Relaxed structures from a DFT study of Mg on Ni's site at the 1/2⟨110⟩ edge dislocation in Ni (Fm-3m)

They can include metastable forms and reference structures, such as a clean host or a free molecule. Learned potentials proposed many of the starting structures, and made any amorphous part.

The defect in the dipole's cell (MgNi743, net moment 476.6 μB), relaxed in RPBE with the first 504 atoms held:
744
Lattice="39.1815 0 0 0.065 24.6281 2.177 0 0 8.7077" pbc="T T T"
Ni 5.108 1.244 0.644
Ni 7.734 1.296 0.631
Ni 10.379 1.299 0.629
Ni 13.014 1.258 0.639
Ni 28.683 6.847 0.636
Ni 23.668 6.92 0.636
Ni 26.174 6.865 0.636
Ni 31.193 6.863 0.636
Ni 33.701 6.915 0.635
Ni 21.172 7.009 0.636
Ni 36.202 7.001 0.634
Ni 18.698 7.128 0.649
Ni 38.684 7.111 0.64
Ni 36.464 0.9 0.699
Ni 39.068 1.021 0.682
Ni 2.495 1.144 0.663
Ni 15.633 1.165 0.658
Ni 1.95 7.242 0.672
Ni 16.267 7.271 0.694
Ni 4.35 7.377 0.751
Ni 13.881 7.39 0.792
Ni 6.726 7.414 0.866
Ni 9.112 7.386 0.933
Ni 11.504 7.396 0.901
Ni 17.029 3.124 1.344
Ni 3.725 3.226 1.322
Ni 14.4 3.247 1.309
Ni 6.372 3.305 1.284
Ni 9.052 3.316 1.261
Ni 11.738 3.307 1.273
Ni 32.53 2.794 1.404
Ni 35.106 2.874 1.392
Ni 19.637 2.994 1.37
Ni 37.691 2.981 1.375
Ni 1.107 3.103 1.352
Ni 24.971 8.947 1.364
Ni 27.45 8.913 1.356
Ni 29.931 8.911 1.356
Ni 32.411 8.943 1.363
Ni 22.498 9.021 1.375
Ni 34.887 9.013 1.372
Ni 20.04 9.131 1.393
Ni 37.35 9.117 1.386
Ni 0.614 9.246 1.412
Ni 17.6 9.268 1.424
Ni 3.046 9.382 1.454
Ni 15.171 9.404 1.471
Ni 5.475 9.473 1.51
Ni 12.743 9.474 1.529
Ni 37.196 15.342 1.452
Ni 0.458 15.472 1.48
Ni 2.919 15.581 1.495
Ni 15.308 15.595 1.495
Ni 5.393 15.655 1.505
Ni 7.874 15.692 1.512
Ni 10.355 15.694 1.513
Ni 12.835 15.663 1.506
Ni 7.901 9.487 1.557
Ni 10.321 9.48 1.565
Ni 7.706 5.32 1.839
Ni 10.4 5.315 1.826
Ni 4.979 5.29 1.928
Ni 13.115 5.297 1.888
Ni 18.449 5.08 2.047
Ni 2.304 5.186 2.016
Ni 15.824 5.208 1.991
Ni 26.131 4.813 2.101
Ni 28.675 4.793 2.104
Ni 31.219 4.811 2.102
Ni 23.583 4.872 2.093
Ni 33.765 4.868 2.095
Ni 21.026 4.964 2.076
Ni 36.318 4.956 2.081
Ni 38.884 5.065 2.058
Ni 33.618 11.035 2.101
Ni 36.073 11.129 2.122
Ni 38.519 11.255 2.146
Ni 6.521 23.87 2.143
Ni 9.123 23.899 2.14
Ni 11.729 23.88 2.143
Ni 18.88 11.273 2.152
Ni 1.777 11.389 2.175
Ni 16.441 11.41 2.183
Ni 4.22 11.498 2.208
Ni 13.998 11.509 2.219
Ni 6.668 11.551 2.242
Ni 38.304 17.478 2.225
Ni 1.602 17.592 2.234
Ni 4.101 17.68 2.233
Ni 6.608 17.737 2.232
Ni 11.627 17.743 2.233
Ni 14.134 17.693 2.233
Ni 9.118 17.758 2.233
Ni 35.293 23.446 2.207
Ni 37.903 23.568 2.189
Ni 1.325 23.69 2.171
Ni 16.931 23.709 2.169
Ni 3.924 23.797 2.155
Ni 14.329 23.814 2.152
Ni 9.111 11.559 2.261
Ni 11.552 11.55 2.251
Ni 1.19 1.083 2.85
Ni 16.941 1.103 2.846
Ni 3.801 1.199 2.83
Ni 14.324 1.217 2.825
Ni 6.419 1.277 2.813
Ni 9.055 1.302 2.806
Ni 11.7 1.285 2.81
Ni 29.938 6.85 2.813
Ni 24.92 6.888 2.813
Ni 27.428 6.852 2.813
Ni 32.447 6.885 2.813
Ni 22.418 6.961 2.812
Ni 34.953 6.954 2.812
Ni 19.931 7.065 2.817
Ni 37.446 7.053 2.812
Ni 0.732 7.174 2.829
Ni 17.476 7.196 2.843
Ni 34.812 13.142 2.85
Ni 35.164 0.845 2.885
Ni 37.765 0.959 2.868
Ni 3.156 7.313 2.882
Ni 15.07 7.342 2.914
Ni 37.253 13.266 2.881
Ni 0.512 13.399 2.909
Ni 17.709 13.417 2.911
Ni 2.961 13.516 2.931
Ni 15.26 13.531 2.935
Ni 5.305 19.762 2.947
Ni 7.85 19.805 2.942
Ni 10.393 19.809 2.942
Ni 12.938 19.773 2.947
Ni 5.539 7.412 2.986
Ni 12.693 7.405 3.028
Ni 5.42 13.593 2.951
Ni 7.882 13.627 2.967
Ni 10.342 13.628 2.97
Ni 12.802 13.6 2.956
Ni 36.792 19.465 3.01
Ni 0.195 19.583 2.977
Ni 2.755 19.685 2.958
Ni 15.489 19.701 2.958
Ni 7.917 7.398 3.088
Ni 10.31 7.385 3.107
Ni 7.709 3.316 3.446
Ni 10.396 3.313 3.439
Ni 38.988 3.041 3.541
Ni 18.335 3.058 3.535
Ni 2.413 3.166 3.515
Ni 15.718 3.189 3.505
Ni 5.044 3.275 3.48
Ni 13.074 3.287 3.467
Ni 26.21 8.926 3.536
Ni 28.69 8.908 3.532
Ni 31.171 8.923 3.536
Ni 23.733 8.979 3.546
Ni 33.65 8.973 3.544
Ni 33.817 2.83 3.576
Ni 36.397 2.925 3.561
Ni 21.267 9.072 3.56
Ni 36.121 9.061 3.555
Ni 18.818 9.197 3.583
Ni 38.576 9.179 3.574
Ni 1.832 9.315 3.608
Ni 16.385 9.34 3.623
Ni 35.98 15.273 3.609
Ni 38.416 15.409 3.645
Ni 3.975 21.765 3.647
Ni 6.55 21.832 3.638
Ni 11.697 21.841 3.638
Ni 14.274 21.78 3.647
Ni 9.123 21.859 3.636
Ni 4.26 9.437 3.658
Ni 13.957 9.45 3.677
Ni 6.689 9.487 3.714
Ni 9.111 9.482 3.743
Ni 11.531 9.481 3.729
Ni 1.686 15.53 3.666
Ni 16.54 15.546 3.665
Ni 4.155 15.623 3.677
Ni 14.072 15.634 3.678
Ni 6.633 15.678 3.686
Ni 9.115 15.697 3.69
Ni 11.595 15.683 3.687
Ni 37.983 21.548 3.684
Ni 1.394 21.666 3.663
Ni 9.055 5.318 4.001
Ni 11.751 5.312 4.023
Ni 6.346 5.315 4.052
Ni 14.48 5.262 4.12
Ni 19.742 5.019 4.241
Ni 37.598 5.008 4.248
Ni 0.997 5.125 4.218
Ni 17.145 5.144 4.201
Ni 3.63 5.245 4.156
Ni 24.858 4.838 4.275
Ni 27.404 4.798 4.28
Ni 29.947 4.797 4.28
Ni 32.491 4.835 4.277
Ni 22.306 4.915 4.263
Ni 35.04 4.909 4.266
Ni 32.387 11.005 4.269
Ni 34.847 11.077 4.288
Ni 37.297 11.19 4.31
Ni 0.557 11.322 4.337
Ni 17.661 11.343 4.344
Ni 2.625 23.747 4.339
Ni 5.222 23.839 4.325
Ni 15.63 23.765 4.337
Ni 7.821 23.89 4.318
Ni 10.426 23.895 4.318
Ni 13.029 23.852 4.323
Ni 2.998 11.449 4.368
Ni 5.444 11.532 4.402
Ni 12.774 11.536 4.413
Ni 15.22 11.467 4.377
Ni 7.89 11.559 4.431
Ni 10.331 11.557 4.436
Ni 37.078 17.414 4.389
Ni 0.359 17.538 4.409
Ni 2.849 17.64 4.411
Ni 5.354 17.713 4.409
Ni 12.881 17.723 4.41
Ni 15.385 17.654 4.41
Ni 7.863 17.752 4.409
Ni 10.373 17.755 4.41
Ni 36.598 23.506 4.375
Ni 39.206 23.63 4.357
Ni 39.068 1.021 5.036
Ni 2.495 1.144 5.017
Ni 5.109 1.244 4.998
Ni 15.633 1.165 5.012
Ni 7.734 1.296 4.985
Ni 10.379 1.299 4.983
Ni 13.014 1.258 4.993
Ni 28.683 6.847 4.99
Ni 23.668 6.92 4.989
Ni 26.174 6.865 4.99
Ni 31.193 6.863 4.99
Ni 33.701 6.915 4.989
Ni 21.172 7.009 4.99
Ni 36.202 7.001 4.988
Ni 18.698 7.128 5.003
Ni 38.684 7.111 4.994
Ni 1.95 7.242 5.026
Ni 16.267 7.271 5.048
Ni 36.033 13.2 5.043
Ni 36.464 0.9 5.053
Ni 4.35 7.376 5.105
Ni 13.881 7.39 5.146
Ni 38.473 13.333 5.073
Ni 1.735 13.461 5.097
Ni 16.486 13.479 5.1
Ni 4.189 13.56 5.118
Ni 6.651 13.615 5.137
Ni 9.112 13.63 5.148
Ni 11.572 13.618 5.142
Ni 14.032 13.571 5.123
Ni 1.477 19.636 5.143
Ni 4.031 19.727 5.128
Ni 14.212 19.741 5.128
Ni 6.578 19.788 5.12
Ni 9.122 19.812 5.119
Ni 11.665 19.796 5.121
Ni 6.726 7.414 5.22
Ni 38.089 19.525 5.168
Ni 9.112 7.386 5.287
Ni 11.504 7.395 5.255
Ni 6.372 3.305 5.638
Ni 9.051 3.316 5.615
Ni 11.738 3.307 5.626
Ni 35.106 2.874 5.746
Ni 19.637 2.994 5.724
Ni 37.691 2.981 5.728
Ni 1.107 3.103 5.706
Ni 17.029 3.124 5.698
Ni 3.725 3.226 5.675
Ni 14.4 3.247 5.663
Ni 24.971 8.947 5.717
Ni 27.45 8.913 5.71
Ni 29.931 8.911 5.71
Ni 32.411 8.943 5.716
Ni 22.498 9.021 5.729
Ni 34.887 9.013 5.726
Ni 20.04 9.131 5.746
Ni 37.35 9.117 5.739
Ni 32.53 2.794 5.758
Ni 0.614 9.246 5.765
Ni 17.6 9.268 5.778
Ni 3.046 9.382 5.808
Ni 15.171 9.404 5.825
Ni 37.196 15.342 5.806
Ni 0.458 15.472 5.834
Ni 2.919 15.581 5.849
Ni 15.308 15.595 5.849
Ni 0.1 21.609 5.85
Ni 2.686 21.719 5.832
Ni 15.564 21.736 5.831
Ni 5.263 21.803 5.819
Ni 12.985 21.815 5.818
Ni 7.837 21.851 5.813
Ni 10.41 21.855 5.814
Ni 5.475 9.473 5.864
Ni 7.901 9.487 5.911
Ni 10.321 9.48 5.919
Ni 12.743 9.474 5.883
Ni 5.393 15.655 5.858
Ni 7.874 15.692 5.866
Ni 10.355 15.694 5.867
Ni 12.835 15.663 5.86
Ni 36.681 21.485 5.874
Ni 7.706 5.32 6.193
Ni 10.4 5.315 6.18
Ni 13.115 5.297 6.241
Ni 15.824 5.208 6.345
Ni 4.98 5.29 6.282
Ni 23.583 4.872 6.447
Ni 33.765 4.868 6.449
Ni 21.026 4.964 6.43
Ni 36.318 4.956 6.435
Ni 18.449 5.08 6.401
Ni 38.884 5.065 6.412
Ni 2.304 5.186 6.37
Ni 26.131 4.813 6.455
Ni 28.675 4.793 6.458
Ni 31.219 4.811 6.456
Ni 33.618 11.035 6.455
Ni 36.073 11.129 6.476
Ni 18.88 11.273 6.506
Ni 38.519 11.255 6.5
Ni 1.777 11.389 6.529
Ni 16.441 11.41 6.537
Ni 37.903 23.568 6.542
Ni 1.325 23.69 6.525
Ni 16.931 23.709 6.523
Ni 3.924 23.797 6.508
Ni 14.329 23.814 6.506
Ni 6.521 23.87 6.497
Ni 9.123 23.899 6.494
Ni 11.729 23.88 6.496
Ni 4.22 11.498 6.562
Ni 13.998 11.509 6.572
Ni 6.668 11.551 6.596
Ni 9.111 11.559 6.614
Ni 11.552 11.55 6.605
Ni 38.304 17.478 6.579
Ni 1.602 17.592 6.588
Ni 4.101 17.68 6.587
Ni 6.608 17.737 6.586
Ni 11.627 17.743 6.587
Ni 14.134 17.693 6.587
Ni 9.118 17.758 6.587
Ni 35.293 23.446 6.561
Ni 35.164 0.845 7.239
Ni 37.765 0.959 7.222
Ni 1.19 1.083 7.204
Ni 16.941 1.103 7.2
Ni 3.801 1.199 7.184
Ni 14.324 1.217 7.179
Ni 6.419 1.277 7.167
Ni 9.056 1.302 7.16
Ni 11.699 1.285 7.164
Ni 29.938 6.85 7.167
Ni 24.92 6.888 7.167
Ni 27.428 6.852 7.167
Ni 32.447 6.885 7.167
Ni 22.418 6.961 7.166
Ni 34.953 6.954 7.166
Ni 19.931 7.065 7.171
Ni 37.446 7.053 7.167
Ni 0.732 7.174 7.183
Ni 17.476 7.196 7.197
Ni 3.156 7.313 7.236
Ni 34.812 13.142 7.204
Ni 37.253 13.266 7.235
Ni 15.07 7.342 7.268
Ni 5.539 7.412 7.34
Ni 0.512 13.399 7.263
Ni 17.709 13.417 7.265
Ni 2.961 13.516 7.285
Ni 15.26 13.531 7.289
Ni 5.42 13.593 7.305
Ni 7.882 13.627 7.321
Ni 10.342 13.628 7.324
Ni 12.802 13.6 7.31
Ni 0.195 19.583 7.331
Ni 2.755 19.685 7.312
Ni 15.489 19.701 7.312
Ni 5.305 19.762 7.3
Ni 7.85 19.805 7.296
Ni 10.393 19.809 7.296
Ni 12.938 19.773 7.301
Ni 7.917 7.398 7.442
Ni 12.694 7.405 7.382
Ni 36.792 19.465 7.364
Ni 10.31 7.385 7.461
Ni 5.044 3.275 7.834
Ni 7.709 3.316 7.8
Ni 10.396 3.314 7.793
Ni 13.074 3.287 7.821
Ni 33.817 2.83 7.93
Ni 36.397 2.925 7.915
Ni 38.988 3.041 7.895
Ni 18.335 3.058 7.889
Ni 2.413 3.167 7.869
Ni 15.718 3.19 7.859
Ni 26.21 8.926 7.89
Ni 28.69 8.908 7.886
Ni 31.171 8.923 7.89
Ni 23.733 8.979 7.9
Ni 33.65 8.973 7.898
Ni 21.267 9.072 7.914
Ni 36.121 9.061 7.909
Ni 18.818 9.197 7.937
Ni 38.576 9.179 7.928
Ni 1.832 9.315 7.962
Ni 16.385 9.34 7.977
Ni 4.26 9.437 8.012
Ni 13.957 9.45 8.031
Ni 35.98 15.273 7.963
Ni 38.416 15.409 7.999
Ni 1.686 15.53 8.02
Ni 16.54 15.546 8.019
Ni 4.155 15.623 8.031
Ni 14.072 15.634 8.032
Ni 6.633 15.678 8.04
Ni 9.115 15.697 8.045
Ni 11.595 15.683 8.042
Ni 37.984 21.548 8.038
Ni 1.394 21.666 8.017
Ni 3.975 21.765 8.001
Ni 6.55 21.832 7.992
Ni 11.697 21.841 7.992
Ni 14.274 21.78 8.001
Ni 9.123 21.859 7.99
Ni 6.689 9.487 8.068
Ni 9.111 9.482 8.098
Ni 11.531 9.481 8.083
Ni 6.346 5.315 8.406
Ni 9.054 5.318 8.355
Ni 11.751 5.312 8.377
Ni 3.63 5.245 8.51
Ni 14.48 5.262 8.474
Ni 24.858 4.838 8.629
Ni 27.404 4.798 8.634
Ni 29.947 4.797 8.635
Ni 32.491 4.835 8.631
Ni 22.306 4.915 8.617
Ni 35.04 4.909 8.62
Ni 19.742 5.019 8.595
Ni 37.598 5.008 8.602
Ni 0.997 5.125 8.572
Ni 17.145 5.144 8.556
Ni 32.387 11.005 8.623
Ni 34.847 11.077 8.642
Ni 37.297 11.19 8.664
Ni 0.557 11.322 8.691
Ni 17.661 11.343 8.698
Ni 2.998 11.449 8.722
Ni 15.22 11.467 8.731
Ni 37.078 17.414 8.743
Ni 36.598 23.506 8.729
Ni 39.206 23.63 8.711
Ni 2.625 23.747 8.694
Ni 5.222 23.839 8.679
Ni 15.63 23.765 8.691
Ni 7.821 23.89 8.672
Ni 10.426 23.895 8.672
Ni 13.029 23.852 8.677
Ni 5.444 11.532 8.757
Ni 12.774 11.536 8.767
Ni 7.89 11.559 8.785
Ni 10.331 11.557 8.79
Ni 0.359 17.538 8.763
Ni 2.85 17.64 8.765
Ni 5.354 17.713 8.763
Ni 12.881 17.723 8.764
Ni 15.385 17.654 8.764
Ni 7.863 17.752 8.763
Ni 10.373 17.755 8.764
Ni 36.033 13.2 9.397
Ni 38.473 13.333 9.427
Ni 1.735 13.461 9.452
Ni 16.486 13.479 9.454
Ni 4.189 13.56 9.472
Ni 6.651 13.615 9.491
Ni 9.112 13.63 9.502
Ni 11.572 13.618 9.496
Ni 14.032 13.571 9.477
Ni 38.089 19.525 9.522
Ni 1.477 19.636 9.497
Ni 4.031 19.727 9.482
Ni 14.212 19.741 9.482
Ni 6.578 19.788 9.475
Ni 9.121 19.812 9.473
Ni 11.665 19.796 9.475
Ni 36.681 21.485 10.228
Ni 0.1 21.609 10.204
Ni 2.686 21.719 10.186
Ni 15.564 21.736 10.185
Ni 5.263 21.803 10.173
Ni 12.985 21.815 10.173
Ni 7.837 21.851 10.168
Ni 10.41 21.855 10.168
Ni 26.059 0.73 0.716
Ni 28.664 0.707 0.72
Ni 31.267 0.729 0.721
Ni 23.458 0.808 0.706
Ni 33.866 0.798 0.715
Ni 20.856 0.915 0.693
Ni 18.246 1.041 0.678
Ni 24.807 2.798 1.399
Ni 27.381 2.752 1.405
Ni 29.955 2.752 1.407
Ni 22.226 2.884 1.387
Ni 25.066 15.111 1.359
Ni 32.339 15.125 1.355
Ni 22.642 15.22 1.415
Ni 34.766 15.208 1.409
Ni 20.214 15.36 1.455
Ni 17.77 15.489 1.48
Ni 28.703 17.22 1.945
Ni 26.338 17.118 1.966
Ni 31.093 17.19 1.999
Ni 23.773 11.038 2.106
Ni 26.234 10.983 2.086
Ni 28.697 10.968 2.076
Ni 31.157 10.984 2.084
Ni 21.321 11.14 2.126
Ni 23.966 17.232 2.121
Ni 33.468 17.217 2.108
Ni 35.862 17.345 2.19
Ni 21.558 17.364 2.195
Ni 19.111 17.494 2.225
Ni 16.632 17.606 2.232
Ni 27.401 23.306 2.225
Ni 30.049 23.304 2.228
Ni 24.768 23.36 2.213
Ni 32.681 23.354 2.225
Ni 22.147 23.462 2.198
Ni 19.533 23.588 2.186
Ni 27.481 13.033 2.794
Ni 29.922 13.04 2.792
Ni 25.034 13.061 2.821
Ni 32.367 13.065 2.817
Ni 27.36 0.712 2.895
Ni 29.971 0.717 2.902
Ni 24.759 0.764 2.889
Ni 32.57 0.76 2.897
Ni 22.154 0.861 2.88
Ni 19.55 0.978 2.864
Ni 22.586 13.148 2.854
Ni 20.149 13.282 2.885
Ni 20.6 19.483 3.002
Ni 18.038 19.6 2.975
Ni 34.158 19.349 3.076
Ni 23.197 19.364 3.052
Mg 25.994 19.277 3.187
Ni 28.783 19.288 3.22
Ni 31.46 19.288 3.175
Ni 26.287 15.099 3.509
Ni 28.706 15.112 3.482
Ni 31.126 15.112 3.506
Ni 28.668 2.746 3.583
Ni 23.518 2.837 3.571
Ni 26.095 2.769 3.58
Ni 31.243 2.769 3.583
Ni 20.933 2.938 3.557
Ni 23.852 15.148 3.562
Ni 33.552 15.156 3.559
Ni 21.429 15.289 3.613
Ni 18.993 15.426 3.646
Ni 32.749 21.325 3.746
Ni 22.04 21.446 3.703
Ni 24.641 21.37 3.744
Ni 35.377 21.424 3.711
Ni 19.438 21.57 3.683
Ni 16.852 21.685 3.663
Ni 27.437 21.33 3.784
Ni 30.088 21.293 3.77
Ni 27.519 17.195 4.143
Ni 29.905 17.202 4.135
Ni 32.281 17.186 4.229
Ni 25.003 11.005 4.273
Ni 27.466 10.973 4.257
Ni 29.926 10.974 4.255
Ni 22.546 11.084 4.293
Ni 20.099 11.205 4.316
Ni 25.12 17.119 4.263
Ni 22.76 17.295 4.337
Ni 34.661 17.275 4.332
Ni 20.337 17.43 4.391
Ni 17.874 17.553 4.408
Ni 26.081 23.32 4.394
Ni 28.751 23.323 4.416
Ni 31.375 23.328 4.407
Ni 23.437 23.425 4.391
Ni 33.989 23.396 4.394
Ni 20.834 23.528 4.371
Ni 18.229 23.651 4.355
Ni 20.854 0.915 5.049
Ni 18.245 1.041 5.033
Ni 26.258 13.042 4.982
Ni 28.701 13.039 4.966
Ni 31.143 13.048 4.979
Ni 23.809 13.095 5.016
Ni 33.59 13.096 5.01
Ni 21.368 13.214 5.047
Ni 26.059 0.727 5.067
Ni 28.66 0.701 5.074
Ni 31.271 0.732 5.078
Ni 23.461 0.802 5.06
Ni 33.867 0.798 5.069
Ni 18.93 13.351 5.076
Ni 16.761 19.653 5.142
Ni 21.914 19.422 5.203
Ni 35.485 19.404 5.213
Ni 19.321 19.543 5.165
Ni 24.555 19.288 5.341
Ni 32.808 19.307 5.305
Ni 27.449 19.279 5.443
Ni 30.098 19.282 5.385
Ni 22.228 2.882 5.74
Ni 25.071 15.103 5.726
Ni 27.494 15.111 5.67
Ni 29.914 15.111 5.666
Ni 32.338 15.124 5.708
Ni 29.953 2.75 5.76
Ni 24.808 2.797 5.752
Ni 27.381 2.751 5.758
Ni 22.643 15.217 5.766
Ni 34.766 15.208 5.763
Ni 20.213 15.358 5.809
Ni 17.769 15.489 5.834
Ni 18.145 21.628 5.849
Ni 26.025 21.264 5.896
Ni 31.42 21.299 5.94
Ni 23.354 21.379 5.895
Ni 34.065 21.367 5.905
Ni 20.741 21.506 5.87
Ni 28.754 21.295 5.955
Ni 26.323 17.2 6.342
Ni 28.713 17.205 6.3
Ni 26.234 10.985 6.441
Ni 28.696 10.971 6.43
Ni 31.157 10.984 6.437
Ni 31.095 17.189 6.352
Ni 23.774 11.039 6.46
Ni 21.321 11.142 6.481
Ni 23.946 17.205 6.477
Ni 33.468 17.216 6.462
Ni 35.863 17.345 6.544
Ni 21.553 17.361 6.548
Ni 19.532 23.588 6.54
Ni 19.11 17.494 6.579
Ni 16.632 17.607 6.587
Ni 24.769 23.348 6.558
Ni 27.399 23.295 6.569
Ni 30.06 23.312 6.592
Ni 32.683 23.355 6.579
Ni 22.142 23.463 6.558
Ni 27.48 13.04 7.147
Ni 29.922 13.039 7.145
Ni 27.36 0.711 7.249
Ni 24.759 0.762 7.242
Ni 22.159 0.855 7.231
Ni 19.552 0.977 7.218
Ni 25.034 13.063 7.178
Ni 32.367 13.065 7.17
Ni 22.588 13.151 7.209
Ni 20.15 13.282 7.239
Ni 29.964 0.708 7.252
Ni 32.568 0.759 7.251
Ni 18.04 19.6 7.329
Ni 34.156 19.348 7.43
Ni 23.212 19.354 7.415
Ni 20.61 19.483 7.357
Ni 26.002 19.286 7.534
Ni 31.449 19.287 7.532
Ni 28.778 19.282 7.575
Ni 28.708 15.11 7.838
Ni 28.668 2.745 7.936
Ni 23.519 2.836 7.924
Ni 26.095 2.769 7.933
Ni 31.241 2.767 7.936
Ni 20.934 2.936 7.909
Ni 26.285 15.112 7.866
Ni 31.126 15.112 7.859
Ni 23.855 15.157 7.924
Ni 33.552 15.156 7.913
Ni 21.43 15.289 7.967
Ni 18.994 15.426 8.001
Ni 19.441 21.569 8.036
Ni 16.853 21.685 8.016
Ni 24.688 21.32 8.069
Ni 27.381 21.276 8.102
Ni 30.085 21.293 8.133
Ni 32.747 21.324 8.1
Ni 22.047 21.443 8.062
Ni 35.376 21.424 8.065
Ni 27.518 17.198 8.477
Ni 29.906 17.199 8.493
Ni 25.003 11.005 8.627
Ni 27.466 10.973 8.61
Ni 29.927 10.973 8.608
Ni 22.545 11.085 8.646
Ni 25.14 17.187 8.583
Ni 32.281 17.186 8.583
Ni 20.1 11.206 8.67
Ni 22.761 17.288 8.699
Ni 34.66 17.275 8.686
Ni 20.339 17.431 8.745
Ni 26.083 23.329 8.736
Ni 23.46 23.401 8.735
Ni 33.989 23.396 8.748
Ni 20.838 23.524 8.725
Ni 18.23 23.65 8.708
Ni 17.875 17.553 8.761
Ni 28.722 23.295 8.758
Ni 31.372 23.325 8.763
Ni 26.258 13.041 9.335
Ni 28.704 13.033 9.318
Ni 31.144 13.048 9.332
Ni 23.808 13.096 9.37
Ni 33.59 13.096 9.364
Ni 21.368 13.215 9.401
Ni 18.93 13.352 9.43
Ni 19.321 19.543 9.516
Ni 16.761 19.653 9.496
Ni 24.552 19.31 9.591
Ni 21.914 19.422 9.557
Ni 35.485 19.404 9.567
Ni 27.412 19.276 9.693
Ni 30.092 19.284 9.74
Ni 32.809 19.307 9.657
Ni 27.506 15.085 10.018
Ni 29.917 15.114 10.021
Ni 26.027 21.319 10.241
Ni 20.742 21.505 10.224
Ni 18.145 21.628 10.202
Ni 28.715 21.278 10.307
Ni 31.419 21.297 10.293
Ni 23.376 21.377 10.251
Ni 34.065 21.367 10.258
